Relaxed surfaces of LiRbK2Ge3Si (Pnma)

Miller indices refer to the conventional cell with roughly a = 7.8 Å, b = 9.9 Å, c = 12.6 Å. A slab's termination, or an adsorbate's site, needn't be the most stable one. Unless it was free, the lattice is the bulk crystal's, which may come from another functional.

A (001) slab (12 Ge, 8 K, 4 Li, 4 Rb and 4 Si atoms), relaxed in r2SCAN:
32
Lattice="7.8009 0 0 0 9.814 0 0 0 26.9844" pbc="T T F"
K 2.456 5.334 8.054
K 2.456 9.387 8.054
Rb 5.251 2.453 9.036
Ge 7.747 7.36 9.081
Si 1.19 2.453 9.236
Ge 5.555 6.101 9.452
Ge 5.555 8.62 9.452
Li 7.781 4.954 10.391
Li 7.781 9.767 10.391
Ge 2.288 1.197 11.086
Ge 2.288 3.71 11.086
Si 6.62 7.36 11.363
Ge 0.078 2.453 11.495
Rb 2.766 7.36 11.66
K 5.199 0.528 12.715
K 5.199 4.379 12.715
K 1.298 0.528 14.269
K 1.298 4.379 14.269
Rb 6.667 7.36 15.324
Ge 3.979 2.453 15.49
Si 2.719 7.36 15.622
Ge 6.188 1.197 15.899
Ge 6.188 3.71 15.899
Li 3.881 4.954 16.594
Li 3.881 9.767 16.594
Ge 1.654 6.101 17.533
Ge 1.654 8.62 17.533
Si 5.09 2.453 17.748
Rb 1.351 2.453 17.948
Ge 3.847 7.36 17.903
K 6.357 5.334 18.931
K 6.357 9.387 18.931

A (101) slab (24 Ge, 16 K, 8 Li, 8 Rb and 8 Si atoms), relaxed in r2SCAN with the first 20 atoms held:
64
Lattice="9.814 0 0 0 14.7887 0 0 0 29.1547" pbc="T T F"
K 5.457 7.243 12.43
K 9.264 7.243 12.43
Ge 1.202 1.52 13.023
Ge 3.705 1.52 13.023
Si 2.453 3.684 12.999
Rb 7.36 0.714 13.059
Ge 1.202 10.05 13.729
Ge 3.705 10.05 13.729
Rb 7.36 10.375 14.466
K 0.55 13.304 14.577
K 4.357 13.304 14.577
K 5.457 3.929 14.963
K 9.264 3.929 14.963
Rb 2.453 6.857 15.074
Ge 6.109 7.182 15.812
Ge 8.612 7.182 15.812
Ge 6.109 0.924 16.518
Ge 8.612 0.924 16.518
Rb 2.453 1.73 16.482
Si 7.36 13.548 16.541
K 4.566 2.584 8.168
K 8.7 8.048 8.403
Rb 2.247 11.144 8.668
K 4.927 8.22 8.997
Ge 6.061 11.389 9.105
Ge 8.543 11.424 9.106
Ge 8.613 4.964 9.707
Ge 6.104 5.089 9.778
Si 7.32 2.885 9.937
K 9.464 0.013 9.997
Rb 2.276 5.708 10.144
K 4.382 14.091 10.689
Ge 7.335 9.83 10.799
Ge 2.458 2.24 10.876
Si 7.295 12.277 11.117
Li 9.797 3.278 11.393
Li 4.913 3.336 11.498
Li 4.919 10.78 11.502
Li 9.751 10.851 11.473
Si 2.472 9.127 11.735
Ge 7.36 4.408 11.935
Ge 2.44 11.626 12.105
K 0.517 9.892 17.287
K 4.39 9.894 17.281
Ge 7.36 5.588 17.408
Ge 2.453 12.795 17.455
Si 7.36 8.106 17.735
Li 0.032 6.304 18.039
Li 4.876 6.305 18.04
Li 0 13.908 18.084
Li 4.908 13.909 18.083
Si 2.454 4.863 18.388
Ge 7.361 0.196 18.632
Ge 2.454 7.315 18.568
Si 2.454 14.397 19.385
K 0.141 2.476 19.538
K 4.767 2.477 19.538
Rb 7.36 11.619 19.697
Ge 1.215 12.258 19.716
Ge 3.693 12.258 19.715
Ge 1.215 5.875 20.364
Ge 3.692 5.875 20.364
Rb 7.361 6.446 20.822
K 2.455 9.263 21.114

A (010) slab (24 Ge, 16 K, 8 Li, 8 Rb and 8 Si atoms), relaxed in r2SCAN:
64
Lattice="7.8009 0 0 0 12.5639 0 0 0 35.5279" pbc="T T F"
Li 7.339 12.008 8.097
K 2.709 2.78 8.69
K 6.737 4.032 8.828
Ge 5.424 0.724 9.038
Ge 1.901 6.03 9.037
Ge 0.001 1.055 10.123
Rb 6.727 7.765 10.334
Rb 2.798 11.055 10.253
Ge 3.965 5.332 10.39
Si 6.53 11.438 10.396
Si 2.843 7.53 10.725
Ge 5.635 0.88 11.514
Ge 1.649 5.493 11.565
K 2.651 2.406 12.317
K 6.552 3.985 12.448
Li 0.008 12.526 12.724
Li 3.858 6.256 12.922
K 5.072 10.047 13.299
K 1.26 8.584 13.551
Ge 2.26 11.875 13.905
Ge 6.125 6.931 14.197
Si 1.103 1.112 15.201
Rb 5.111 1.29 15.248
Ge 0.055 11.39 15.166
Rb 1.173 4.921 15.357
Si 4.972 5.072 15.421
Ge 3.928 7.355 15.447
Ge 2.271 11.818 16.409
Ge 6.139 6.871 16.704
K 5.199 10.121 17.109
K 1.225 8.656 17.336
Li 0.031 12.54 17.632
Li 3.87 6.259 17.896
K 2.676 2.374 18.192
K 6.502 3.839 18.418
Ge 5.562 0.589 18.824
Ge 1.63 5.536 19.119
Ge 7.773 1.073 20.081
Si 6.729 11.354 20.107
Rb 2.728 11.203 20.171
Si 2.797 7.394 20.327
Rb 6.59 7.572 20.28
Ge 3.845 5.108 20.362
Ge 5.576 0.649 21.331
Ge 1.641 5.593 21.623
K 2.64 2.302 21.977
K 6.629 3.765 22.229
Li 0.042 12.538 22.605
Li 3.892 6.244 22.804
K 5.149 10.267 23.08
K 1.249 8.688 23.211
Ge 6.066 7.162 24.014
Ge 2.252 11.775 23.963
Si 1.057 1.248 24.803
Si 5.171 5.156 25.132
Ge 7.736 11.614 25.138
Rb 4.975 1.483 25.194
Rb 1.102 4.773 25.275
Ge 3.899 7.337 25.405
Ge 6.278 7.006 26.49
Ge 2 12.312 26.491
K 4.964 10.314 26.7
K 1.192 9.062 26.838
Li 4.362 5.726 27.431

A (011) slab (24 Ge, 16 K, 8 Li, 8 Rb and 8 Si atoms), relaxed in r2SCAN:
64
Lattice="7.8009 0 0 0 15.9426 0 0 0 31.3682" pbc="T T F"
Li 0.467 0.841 7.614
Ge 1.928 8.512 8.988
Ge 2.336 0.304 9.141
Rb 4.924 2.634 9.059
Rb 6.795 10.507 9.072
Si 1.237 2.605 9.223
Si 2.873 10.724 9.407
K 4.617 13.871 9.698
K 6.813 6.7 9.921
Ge 7.763 0.59 10.182
Ge 3.956 8.728 10.511
K 2.569 5.569 10.641
K 1.21 13.368 10.902
Ge 2.09 1.54 11.29
Ge 1.658 9.626 11.327
Li 7.76 3.045 11.671
Li 3.852 11.017 11.923
Ge 5.49 4.332 12.158
Ge 6.11 12.42 12.403
K 5.223 0.671 12.609
K 6.508 8.85 12.932
Ge 7.716 5.398 12.952
Ge 3.899 13.485 13.163
K 2.64 7.583 13.755
K 1.193 15.638 13.954
Si 6.632 3.536 14.248
Ge 5.506 5.773 14.204
Ge 6.117 13.89 14.44
Rb 2.677 3.437 14.463
Si 4.984 11.665 14.506
Rb 1.154 11.462 14.554
Li 7.763 5.973 15.588
Li 3.862 14.081 15.781
Rb 5.055 8.592 16.814
Rb 6.577 0.674 16.905
Ge 2.217 6.164 16.928
Si 1.084 8.389 16.862
Si 2.732 0.576 17.12
Ge 1.606 14.281 17.164
K 5.094 4.416 17.414
K 6.54 12.471 17.614
Ge 7.799 6.569 18.205
K 2.608 11.204 18.436
Ge 3.815 14.656 18.416
K 1.322 3.44 18.759
Ge 2.209 7.634 18.965
Ge 1.589 15.722 19.21
Li 7.752 9.037 19.445
Li 3.86 1.067 19.697
Ge 5.559 10.427 20.041
Ge 5.99 2.571 20.079
K 5.11 6.686 20.466
K 6.47 14.485 20.727
Ge 0.055 11.326 20.857
Ge 3.863 3.522 21.187
K 2.912 13.354 21.447
K 0.716 6.183 21.671
Si 6.773 9.33 21.962
Si 5.137 1.507 22.145
Ge 6.236 3.807 22.227
Rb 1.024 1.478 22.309
Rb 2.894 9.547 22.296
Ge 5.828 11.542 22.38
Li 4.367 3.271 23.755
